Relaxed point defects in Nb2Fe2SiGe (Pmc21)

Each is one defect in a periodic cell, named by the atoms that it adds and removes. Nearby atoms may have rearranged, and its site needn't be the most stable one. Unless it was free, the lattice is the bulk crystal's, which may come from another functional.

One Nb vacancy (Fe16Ge8Nb15Si8, net moment 0.1 μB), relaxed in r2SCAN:
47
Lattice="-7.0988 0 6.3851 -7.0988 0 -6.3851 0 -7.5813 -6.3851" pbc="T T T"
Si -7.099 -6.676 -11.136
Fe -7.099 -6.187 -8.783
Ge -8.875 -4.693 -8.074
Ge -5.322 -4.693 -8.074
Nb -12.397 -6.981 -6.598
Nb -8.872 -6.976 -6.605
Nb -5.326 -6.976 -6.605
Nb -1.8 -6.981 -6.598
Nb -10.635 -4.455 -6.13
Nb -3.563 -4.455 -6.13
Nb -7.099 -4.438 -6.139
Fe -7.099 -1.406 -5.545
Ge -8.883 -2.895 -4.869
Ge -5.315 -2.895 -4.869
Si -10.622 -6.689 -4.69
Si -7.099 -6.692 -4.703
Si -3.576 -6.689 -4.69
Fe -12.425 -5.275 -4.073
Fe -1.773 -5.275 -4.073
Fe -8.856 -5.244 -4.023
Fe -5.342 -5.244 -4.023
Nb -8.874 -0.599 -3.42
Nb -5.324 -0.599 -3.42
Nb -7.099 -3.118 -2.964
Nb -10.643 -3.148 -2.945
Nb -3.555 -3.148 -2.945
Fe -10.581 -6.159 -2.337
Fe -7.099 -6.183 -2.341
Fe -3.617 -6.159 -2.337
Ge -8.755 -4.64 -1.531
Ge -5.443 -4.64 -1.531
Si -10.661 -0.866 -1.532
Si -7.099 -0.876 -1.529
Si -3.537 -0.866 -1.532
Fe -12.416 -2.331 -0.878
Fe -8.888 -2.287 -0.874
Fe -5.31 -2.287 -0.874
Fe -1.781 -2.331 -0.878
Fe -10.624 -1.391 0.844
Fe -7.099 -1.397 0.833
Fe -3.573 -1.391 0.844
Ge -8.811 -2.977 1.472
Ge -5.387 -2.977 1.472
Nb -8.861 -0.642 2.954
Nb -5.337 -0.642 2.954
Nb -7.099 -3.115 3.469
Si -7.099 -0.867 4.887

One Fe vacancy (Fe15Ge8Nb16Si8, net moment 2.9 μB), relaxed in r2SCAN:
47
Lattice="-7.0988 0 6.3851 -7.0988 0 -6.3851 0 -7.5813 -6.3851" pbc="T T T"
Si -7.11 -6.694 -11.072
Fe -7.077 -6.168 -8.724
Ge -8.897 -4.67 -8.068
Ge -5.324 -4.554 -8.026
Nb -12.423 -6.987 -6.59
Nb -8.887 -6.974 -6.61
Nb -1.761 -6.974 -6.61
Nb -5.324 -6.95 -6.625
Nb -10.655 -4.453 -6.131
Nb -7.116 -4.44 -6.134
Nb -3.532 -4.44 -6.134
Fe -7.193 -1.347 -5.519
Ge -5.324 -2.816 -5.03
Ge -8.886 -2.907 -4.873
Si -10.637 -6.694 -4.687
Si -7.085 -6.697 -4.717
Si -3.563 -6.697 -4.717
Fe -8.859 -5.264 -4.064
Fe -1.789 -5.264 -4.064
Fe -5.324 -5.224 -4.081
Fe -12.423 -5.261 -4.048
Nb -8.91 -0.608 -3.389
Nb -5.324 -0.63 -3.428
Nb -10.636 -3.15 -2.971
Nb -7.063 -3.128 -2.98
Nb -3.586 -3.128 -2.98
Fe -7.101 -6.219 -2.355
Fe -3.547 -6.219 -2.355
Fe -10.67 -6.168 -2.339
Ge -8.85 -4.67 -1.683
Ge -5.324 -4.691 -1.681
Si -10.744 -0.985 -1.457
Si -7.106 -0.874 -1.527
Si -3.542 -0.874 -1.527
Fe -8.877 -2.316 -0.882
Fe -5.324 -2.317 -0.883
Fe -1.771 -2.316 -0.882
Nb -7.092 -4.453 0.254
Fe -7.102 -1.383 0.82
Fe -3.546 -1.383 0.82
Fe -10.554 -1.347 0.866
Ge -8.861 -2.907 1.512
Ge -5.324 -2.89 1.514
Nb -8.837 -0.608 2.996
Nb -5.324 -0.618 3
Nb -7.111 -3.15 3.414
Si -7.003 -0.985 4.928

One Ge vacancy (Fe16Ge7Nb16Si8, net moment 0.2 μB), relaxed in r2SCAN:
47
Lattice="-7.0988 0 6.3851 -7.0988 0 -6.3851 0 -7.5813 -6.3851" pbc="T T T"
Si -7.079 -6.675 -11.093
Fe -7.121 -6.202 -8.738
Ge -5.324 -4.697 -8.07
Ge -8.864 -4.637 -8.057
Nb -12.423 -6.955 -6.614
Nb -8.888 -6.954 -6.618
Nb -5.324 -6.965 -6.603
Nb -1.76 -6.954 -6.618
Nb -10.691 -4.382 -6.114
Nb -7.102 -4.443 -6.13
Nb -3.547 -4.443 -6.13
Fe -7.087 -1.38 -5.563
Ge -8.896 -2.866 -4.885
Ge -5.324 -2.901 -4.874
Si -10.668 -6.675 -4.707
Si -7.106 -6.725 -4.716
Si -3.542 -6.725 -4.716
Fe -5.324 -5.275 -4.073
Fe -8.872 -5.247 -4.076
Fe -1.776 -5.247 -4.076
Fe -12.423 -5.144 -4.108
Nb -8.866 -0.606 -3.413
Nb -5.324 -0.604 -3.407
Nb -10.734 -3.15 -3.037
Nb -7.106 -3.12 -2.955
Nb -3.542 -3.12 -2.955
Fe -10.626 -6.202 -2.353
Fe -7.116 -6.175 -2.357
Fe -3.532 -6.175 -2.357
Ge -5.324 -4.667 -1.681
Ge -8.884 -4.637 -1.672
Si -10.656 -0.888 -1.537
Si -7.09 -0.896 -1.484
Si -3.558 -0.896 -1.484
Fe -12.423 -2.338 -0.893
Fe -8.88 -2.303 -0.876
Fe -1.768 -2.303 -0.876
Fe -5.324 -2.343 -0.798
Nb -7.056 -4.382 0.271
Fe -10.66 -1.38 0.822
Fe -6.903 -1.485 0.899
Fe -3.745 -1.485 0.899
Ge -8.851 -2.866 1.5
Nb -5.324 -0.674 2.939
Nb -8.881 -0.606 2.972
Nb -7.013 -3.15 3.348
Si -7.091 -0.888 4.849

One Si vacancy (Fe16Ge8Nb16Si7, net moment 0.2 μB), relaxed in r2SCAN:
47
Lattice="-7.0988 0 6.3851 -7.0988 0 -6.3851 0 -7.5813 -6.3851" pbc="T T T"
Si -7.099 -6.718 -11.09
Fe -7.099 -6.177 -8.731
Ge -8.88 -4.656 -8.049
Ge -5.318 -4.656 -8.049
Nb -12.435 -7.007 -6.601
Nb -8.877 -6.975 -6.602
Nb -5.321 -6.975 -6.602
Nb -1.762 -7.007 -6.601
Nb -10.665 -4.47 -6.117
Nb -7.099 -4.464 -6.122
Nb -3.533 -4.47 -6.117
Fe -7.099 -1.376 -5.575
Ge -8.871 -2.892 -4.895
Ge -5.327 -2.892 -4.895
Si -10.64 -6.734 -4.704
Si -7.099 -6.705 -4.69
Si -3.558 -6.734 -4.704
Fe -12.418 -5.277 -4.06
Fe -8.886 -5.252 -4.07
Fe -5.311 -5.252 -4.07
Fe -1.78 -5.277 -4.06
Nb -8.883 -0.629 -3.392
Nb -5.315 -0.629 -3.392
Nb -10.642 -3.14 -2.934
Nb -7.099 -3.145 -2.94
Nb -3.556 -3.14 -2.934
Fe -7.099 -6.292 -2.319
Fe -10.654 -6.205 -2.343
Fe -3.544 -6.205 -2.343
Ge -8.859 -4.703 -1.676
Ge -5.339 -4.703 -1.676
Si -10.677 -0.912 -1.495
Si -7.099 -0.879 -1.507
Si -3.52 -0.912 -1.495
Fe -8.865 -2.332 -0.867
Fe -5.333 -2.332 -0.867
Fe -12.64 -2.227 -0.93
Fe -1.557 -2.227 -0.93
Nb -7.099 -4.464 0.26
Fe -10.641 -1.403 0.836
Fe -3.557 -1.403 0.836
Fe -7.099 -1.386 0.851
Ge -8.87 -2.903 1.529
Ge -5.327 -2.903 1.529
Nb -8.831 -0.607 3.027
Nb -5.367 -0.607 3.027
Nb -7.099 -3.093 3.462
